Relaxed structures: Im-3m Nb(100) on P-3m1 BaMg2Sb2(10-11)

8 cells of Nb(100) on 2 of BaMg2Sb2(10-11), with [01-1] along [1-210]; the film is strained by +2.5% and −1.9% in the plane and −0.2% along its normal. The learned potential PET-MAD placed the film on the substrate, for up to three pairs of terminations. DFT then relaxed up to 6 Å on each side of the interface, with the rest of the substrate held and the rest of the film rigid, and the same atoms of each slab alone.

The interface (Ba12Mg24Nb56Sb24), relaxed in r2SCAN+rVV10:
116
Lattice="4.7759 0 0 0 18.277 0 0 0 44.8" pbc="T T F"
Mg 2.39 4.942 6.69
Mg 0.002 14.08 6.69
Sb 0.003 6.345 7.048
Sb 2.391 15.484 7.048
Ba 2.39 8.935 7.273
Ba 0.003 18.073 7.273
Sb 2.39 2.319 7.525
Sb 0.002 11.457 7.525
Mg 0.003 3.673 8.426
Mg 2.391 12.811 8.426
Mg 0.003 6.783 9.915
Mg 2.391 15.921 9.915
Sb 2.388 8.212 10.725
Sb 0 17.351 10.725
Ba 2.388 1.651 10.993
Ba 0 10.789 10.993
Sb 0 4.226 11.232
Sb 2.388 13.364 11.232
Mg 2.388 5.632 12.064
Mg 0 14.771 12.064
Mg 2.388 8.68 13.61
Mg 0 17.818 13.61
Sb 2.388 0.948 14.442
Sb 0 10.086 14.442
Ba 0 3.523 14.681
Ba 2.388 12.661 14.681
Sb 2.388 6.098 14.92
Sb 0 15.236 14.92
Mg 0 7.504 15.752
Mg 2.388 16.642 15.752
Mg 2.388 1.413 17.298
Mg 0 10.552 17.298
Sb 0 2.82 18.13
Sb 2.388 11.958 18.13
Ba 2.388 5.395 18.369
Ba 0 14.533 18.369
Sb 0 7.97 18.608
Sb 2.388 17.108 18.608
Mg 0 0.237 19.441
Mg 2.388 9.376 19.441
Mg 0 3.285 20.986
Mg 2.388 12.424 20.986
Sb 2.388 4.692 21.818
Sb 0 13.83 21.818
Ba 0 7.274 22.024
Sb 0.001 0.702 22.207
Ba 2.388 16.243 22.165
Sb 2.388 9.787 22.258
Mg 0 11.252 22.913
Mg 2.389 2.087 23.031
Mg 2.389 5.012 24.714
Ba 0.003 0.128 25.434
Sb 0.002 6.461 25.513
Ba 2.389 8.92 25.641
Sb 0.003 11.482 25.695
Sb 2.391 16.112 26.329
Sb 2.391 2.375 26.684
Mg 0.003 14.137 26.744
Mg 0.003 4.179 26.979
Mg 2.391 12.121 27.036
Nb 2.391 18.191 28.445
Nb 0.003 16.466 28.46
Nb 0.003 1.875 28.589
Nb 0.002 6.933 28.611
Nb 0.003 11.47 28.624
Nb 2.391 4.596 28.696
Nb 2.391 14.439 28.69
Nb 2.393 9.398 28.894
Nb 0.004 4.641 30.097
Nb 0.004 13.928 30.117
Nb 2.392 2.353 30.162
Nb 2.391 6.939 30.172
Nb 0.004 9.229 30.232
Nb 2.392 11.621 30.171
Nb 0.004 0.07 30.325
Nb 2.392 16.199 30.409
Nb 0.004 2.413 31.834
Nb 2.392 4.669 31.801
Nb 0.004 6.932 31.839
Nb 0.004 11.554 31.842
Nb 2.392 13.789 31.845
Nb 2.392 0.178 31.91
Nb 2.392 9.252 31.863
Nb 0.004 16.087 31.929
Nb 0.005 0.112 33.501
Nb 2.393 2.397 33.501
Nb 0.005 4.682 33.501
Nb 2.393 6.966 33.501
Nb 0.005 9.251 33.501
Nb 2.393 11.536 33.501
Nb 0.005 13.82 33.501
Nb 2.393 16.105 33.501
Nb 2.394 0.114 35.161
Nb 0.006 2.398 35.161
Nb 2.394 4.683 35.161
Nb 0.006 6.968 35.161
Nb 2.394 9.252 35.161
Nb 0.006 11.537 35.161
Nb 2.394 13.822 35.161
Nb 0.006 16.106 35.161
Nb 0.003 0.11 36.818
Nb 2.391 2.395 36.818
Nb 0.003 4.679 36.818
Nb 2.391 6.964 36.818
Nb 0.003 9.249 36.818
Nb 2.391 11.533 36.818
Nb 0.003 13.818 36.818
Nb 2.391 16.103 36.818
Nb 2.389 0.106 38.279
Nb 0.002 2.391 38.279
Nb 2.389 4.676 38.279
Nb 0.002 6.96 38.279
Nb 2.389 9.245 38.279
Nb 0.002 11.529 38.279
Nb 2.389 13.814 38.279
Nb 0.002 16.099 38.279

The strained slab of Im-3m Nb(100) alone (Nb56), relaxed in r2SCAN+rVV10:
56
Lattice="4.7759 0 0 0 18.277 0 0 0 23.04" pbc="T T F"
Nb 2.406 0.071 6.766
Nb 0.018 2.356 6.766
Nb 2.406 4.641 6.766
Nb 0.018 6.925 6.766
Nb 2.406 9.21 6.766
Nb 0.018 11.494 6.766
Nb 2.406 13.779 6.766
Nb 0.018 16.064 6.766
Nb 0.018 0.074 8.211
Nb 2.406 2.358 8.211
Nb 0.018 4.643 8.211
Nb 2.406 6.928 8.211
Nb 0.018 9.212 8.211
Nb 2.406 11.497 8.211
Nb 0.018 13.781 8.211
Nb 2.406 16.066 8.211
Nb 2.406 0.075 9.86
Nb 0.018 2.359 9.86
Nb 2.406 4.644 9.86
Nb 0.018 6.929 9.86
Nb 2.406 9.213 9.86
Nb 0.018 11.498 9.86
Nb 2.406 13.783 9.86
Nb 0.018 16.067 9.86
Nb 0.019 0.076 11.517
Nb 2.407 2.361 11.517
Nb 0.019 4.646 11.517
Nb 2.407 6.93 11.517
Nb 0.019 9.215 11.517
Nb 2.407 11.499 11.517
Nb 0.019 13.784 11.517
Nb 2.407 16.069 11.517
Nb 2.408 0.078 13.178
Nb 0.02 2.362 13.178
Nb 2.408 4.647 13.178
Nb 0.02 6.932 13.178
Nb 2.408 9.216 13.178
Nb 0.02 11.501 13.178
Nb 2.408 13.786 13.178
Nb 0.02 16.07 13.178
Nb 0.017 0.074 14.835
Nb 2.405 2.359 14.835
Nb 0.017 4.644 14.835
Nb 2.405 6.928 14.835
Nb 0.017 9.213 14.835
Nb 2.405 11.497 14.835
Nb 0.017 13.782 14.835
Nb 2.405 16.067 14.835
Nb 2.404 0.07 16.296
Nb 0.016 2.355 16.296
Nb 2.404 4.64 16.296
Nb 0.016 6.924 16.296
Nb 2.404 9.209 16.296
Nb 0.016 11.493 16.296
Nb 2.404 13.778 16.296
Nb 0.016 16.063 16.296
